Relaxed crystal structures

Mn(OH)Br (C2/m), relaxed in r2SCAN+rVV10:
{"group": "C2/m", "cell": {"a": 11.907, "b": 3.596, "c": 6.091, "beta": 110.22}, "sites": [["Mn", "4i", 0.2368, 0, 0.2723], ["O", "4i", 0.3353, 0, 0.6437], ["H", "4i", 0.4218, 0, 0.6917], ["Br", "4i", 0.1058, 0, 0.8172]]}

Sr3Fe2O5(OH)2 (Cmmm), relaxed in r2SCAN+rVV10:
{"group": "Cmmm", "cell": {"a": 3.813, "b": 23.864, "c": 3.822}, "sites": [["Sr", "2c", 0.5, 0, 0.5], ["Sr", "4j", 0, 0.6593, 0.5], ["Fe", "4i", 0, 0.0791, 0], ["O", "2a", 0, 0, 0], ["O", "4i", 0, 0.5918, 0], ["O", "4j", 0, 0.0914, 0.5], ["O", "4i", 0, 0.1965, 0], ["H", "4i", 0, 0.2369, 0]]}

Sr3Fe2O5(OH)2·2H2O (C2), relaxed in r2SCAN+rVV10:
{"group": "C2", "cell": {"a": 29.494, "b": 3.895, "c": 3.828, "beta": 102.13}, "sites": [["Sr", "2a", 0, 0, 0], ["Sr", "4c", 0.1296, -0.0048, 0.2068], ["Fe", "4c", 0.0653, 0.499, 0.6055], ["O", "2b", 0, 0.4997, 0.5], ["O", "4c", 0.0762, 0.4967, 0.1231], ["O", "4c", 0.0734, -0.0009, 0.6173], ["O", "4c", 0.1612, 0.5397, 0.7367], ["O", "4c", 0.2178, 0.2689, 0.3812], ["H", "4c", 0.1858, 0.5038, 0.9454], ["H", "4c", 0.1986, 0.376, 0.5451], ["H", "4c", 0.2381, 1.0905, 0.5111]]}

Sr3Co2O5(OH)2·2H2O (P1), relaxed in r2SCAN+rVV10:
{"group": "P1", "cell": {"a": 5.388, "b": 5.39, "c": 14.751, "alpha": 87.12, "beta": 81.78, "gamma": 87.21}, "sites": [["Sr", "1a", 0, 0, 0], ["Sr", "1a", 0.102, 0.0245, 0.7376], ["Sr", "1a", 0.2102, 0.0458, 0.4815], ["Sr", "1a", 0.4978, 0.4981, 0.0002], ["Sr", "1a", 0.6008, 0.5236, 0.7379], ["Sr", "1a", 0.7132, 0.548, 0.482], ["Co", "1a", 0.049, 0.5098, 0.8707], ["Co", "1a", 0.1556, 0.5339, 0.6126], ["Co", "1a", 0.5515, 0.0087, 0.8694], ["Co", "1a", 0.6564, 0.0349, 0.6089], ["O", "1a", 0.0943, 0.5303, 0.7397], ["O", "1a", 0.1436, 0.9892, 0.3029], ["O", "1a", 0.2232, 0.5321, 0.4164], ["O", "1a", 0.2809, 0.2707, 0.8916], ["O", "1a", 0.3074, 0.7732, 0.8857], ["O", "1a", 0.3547, 0.3462, 0.1783], ["O", "1a", 0.4113, 0.781, 0.5983], ["O", "1a", 0.4184, 0.2864, 0.5853], ["O", "1a", 0.4521, 0.9814, 0.0639], ["O", "1a", 0.6028, 0.0227, 0.7392], ["O", "1a", 0.645, 0.4899, 0.3044], ["O", "1a", 0.7253, 0.0328, 0.4179], ["O", "1a", 0.7788, 0.2452, 0.8861], ["O", "1a", 0.804, 0.7458, 0.8953], ["O", "1a", 0.8534, 0.8436, 0.1772], ["O", "1a", 0.9136, 0.792, 0.5858], ["O", "1a", 0.9157, 0.2856, 0.5986], ["O", "1a", 0.953, 0.4761, 0.0646], ["H", "1a", 0.0088, 0.3888, 0.1175], ["H", "1a", 0.1615, 0.6165, 0.3641], ["H", "1a", 0.1857, 0.1434, 0.2672], ["H", "1a", 0.4012, 0.1956, 0.1408], ["H", "1a", 0.4751, 0.5179, 0.3424], ["H", "1a", 0.4887, 0.3689, 0.2153], ["H", "1a", 0.5111, 0.8941, 0.1161], ["H", "1a", 0.6637, 0.1231, 0.3668], ["H", "1a", 0.6867, 0.6427, 0.2676], ["H", "1a", 0.9007, 0.6924, 0.1399], ["H", "1a", 0.975, 0.0167, 0.3414], ["H", "1a", 0.9873, 0.8681, 0.2141]]}

Sr3Ga2O5(OH)2·2H2O (C2), no spin, relaxed in r2SCAN+rVV10:
{"group": "C2", "cell": {"a": 29.138, "b": 3.86, "c": 3.784, "beta": 92.94}, "sites": [["Sr", "2a", 0, 0, 0], ["Sr", "4c", 0.1293, 0.0033, 0.0546], ["Ga", "4c", 0.0644, 0.5006, 0.5258], ["O", "2b", 0, 0.5, 0.5], ["O", "4c", 0.0729, 0.0006, 0.5304], ["O", "4c", 0.0759, 0.5023, 0.0303], ["O", "4c", 0.1601, 0.4701, 0.5877], ["O", "4c", 0.2181, 0.7357, 0.0587], ["H", "4c", 0.1847, 0.5, 0.428], ["H", "4c", 0.1987, 0.6315, 0.856], ["H", "4c", 0.2381, 0.9163, 0.9673]]}

Sr3Tc2O5(OH)4 (C2), relaxed in r2SCAN+rVV10:
{"group": "C2", "cell": {"a": 24.523, "b": 3.96, "c": 3.958, "beta": 91.91}, "sites": [["Sr", "2a", 0, 0, 0], ["Sr", "4c", 0.1611, -0.0009, 0.0067], ["Tc", "4c", 0.0807, 0.4997, 0.5178], ["O", "2b", 0, 0.4994, 0.5], ["O", "4c", 0.0809, 0.4985, 0.0199], ["O", "4c", 0.081, 0, 0.5171], ["O", "4c", 0.1625, 0.5082, 0.5834], ["O", "4c", 0.2374, 0.4052, 0.2023], ["H", "4c", 0.1974, 0.4758, 0.4293], ["H", "4c", 0.2401, 0.5851, 0.0321]]}

Mo(OH)3 (P-1), relaxed in r2SCAN+rVV10:
{"group": "P-1", "cell": {"a": 4.868, "b": 5.443, "c": 5.608, "alpha": 77.26, "beta": 77.68, "gamma": 120.52}, "sites": [["Mo", "2i", 0.2928, 0.6532, 0.0055], ["O", "2i", 0.2132, -0.0963, 0.2212], ["O", "2i", -0.1232, 0.204, 0.2689], ["O", "2i", 0.526, 0.5218, 0.2331], ["H", "2i", 0.1862, 0.841, 0.4089], ["H", "2i", 0.9565, 0.0734, 0.2506], ["H", "2i", 0.6979, 0.6599, 0.2886]]}

Pb2Fe4O8·H2O (P1), relaxed in r2SCAN+rVV10:
{"group": "P1", "cell": {"a": 5.719, "b": 5.746, "c": 8.483, "alpha": 70.31, "beta": 89.34, "gamma": 60.32}, "sites": [["Pb", "1a", 0, 0, 0], ["Pb", "1a", 0.2626, 0.4891, 0.7748], ["Fe", "1a", 0.3855, 0.221, 0.1724], ["Fe", "1a", 0.5513, 0.9181, 0.6231], ["Fe", "1a", 0.7135, 0.5728, 0.1373], ["Fe", "1a", 0.8718, 0.2711, 0.5911], ["O", "1a", 0.0322, 0.5334, 0.0537], ["O", "1a", 0.0508, 0.7725, 0.3402], ["O", "1a", 0.2293, 0.9557, 0.6958], ["O", "1a", 0.439, 0.963, 0.0678], ["O", "1a", 0.5102, 0.0745, 0.3948], ["O", "1a", 0.5893, 0.3796, 0.0573], ["O", "1a", 0.6641, 0.1198, 0.7032], ["O", "1a", 0.8269, 0.5266, 0.6963], ["O", "1a", 0.8349, 0.4177, 0.3644], ["H", "1a", 0.0163, 0.6152, 0.3551], ["H", "1a", 0.8803, 0.9141, 0.363]]}

BaFe2O4·H2O (Cm), relaxed in r2SCAN+rVV10:
{"group": "Cm", "cell": {"a": 5.499, "b": 9.17, "c": 9.693, "beta": 81.22}, "sites": [["Ba", "2a", 0, 0, 0.97], ["Ba", "2a", -0.1426, 0, 0.4386], ["Fe", "4b", -0.0246, 0.3351, 0.1751], ["Fe", "4b", 0.0467, 0.3364, 0.7946], ["O", "4b", 0.0026, 0.3434, -0.0145], ["O", "2a", 0.32, 0, 0.2681], ["O", "4b", 0.7938, 0.1674, 0.2179], ["O", "2a", 0.7193, 0, 0.7259], ["O", "4b", 0.2309, 0.1702, 0.7473], ["O", "4b", 0.9377, 0.317, 0.4914], ["H", "4b", 0.8332, 0.3288, 0.586], ["H", "4b", 0.8596, 0.3709, 0.4235]]}

PbFe2O4·H2O (Cm), relaxed in r2SCAN+rVV10:
{"group": "Cm", "cell": {"a": 5.2, "b": 9.63, "c": 10.024, "beta": 77.52}, "sites": [["Pb", "2a", 0, 0, 0.97], ["Pb", "2a", -0.0988, 0, 0.412], ["Fe", "4b", -0.0223, 0.335, 0.2094], ["Fe", "4b", 0.0848, 0.3376, 0.8406], ["O", "4b", 0.0754, 0.346, 0.0237], ["O", "2a", 0.3007, 0, 0.2712], ["O", "4b", 0.7965, 0.1708, 0.265], ["O", "2a", 0.7722, 0, 0.7846], ["O", "4b", 0.2543, 0.1663, 0.7987], ["O", "4b", 0.7186, 0.3181, 0.5364], ["H", "4b", 0.7065, 0.3454, 0.6328], ["H", "4b", 0.5637, 0.2605, 0.5373]]}

BaFe2O4·H2O (Cm), relaxed in r2SCAN+rVV10:
{"group": "Cm", "cell": {"a": 5.404, "b": 9.278, "c": 9.93, "beta": 73.86}, "sites": [["Ba", "2a", 0, 0, 0.975], ["Ba", "2a", -0.1537, 0, 0.4439], ["Fe", "4b", -0.1042, 0.3301, 0.1772], ["Fe", "4b", 0.0991, 0.3334, 0.795], ["O", "4b", 0.0196, 0.3279, -0.0134], ["O", "2a", 0.2086, 0, 0.2147], ["O", "4b", 0.6824, 0.1726, 0.2464], ["O", "2a", 0.78, 0, 0.731], ["O", "4b", 0.2955, 0.1681, 0.7438], ["O", "4b", 0.7492, 0.3228, 0.4919], ["H", "4b", 0.777, 0.3375, 0.5874], ["H", "4b", -0.0821, 0.3195, 0.4228]]}

SrFe2O4·H2O (Cm), relaxed in r2SCAN+rVV10:
{"group": "Cm", "cell": {"a": 3.938, "b": 11.531, "c": 9.46, "beta": 78.51}, "sites": [["Sr", "2a", 0, 0, 0.97], ["Sr", "2a", -0.2144, 0, 0.4003], ["Fe", "4b", -0.0935, 0.3424, 0.1641], ["Fe", "4b", 0.096, 0.3488, 0.7692], ["O", "4b", 0.0013, 0.3668, -0.0332], ["O", "2a", 0.3767, 0, 0.2203], ["O", "4b", 0.8855, 0.1722, 0.2066], ["O", "2a", 0.6303, 0, 0.6948], ["O", "4b", 0.1105, 0.1756, 0.7377], ["O", "4b", 0.7518, 0.3545, 0.4747], ["H", "4b", 0.6875, 0.3436, 0.5896], ["H", "4b", 0.7009, 0.2806, 0.4349]]}
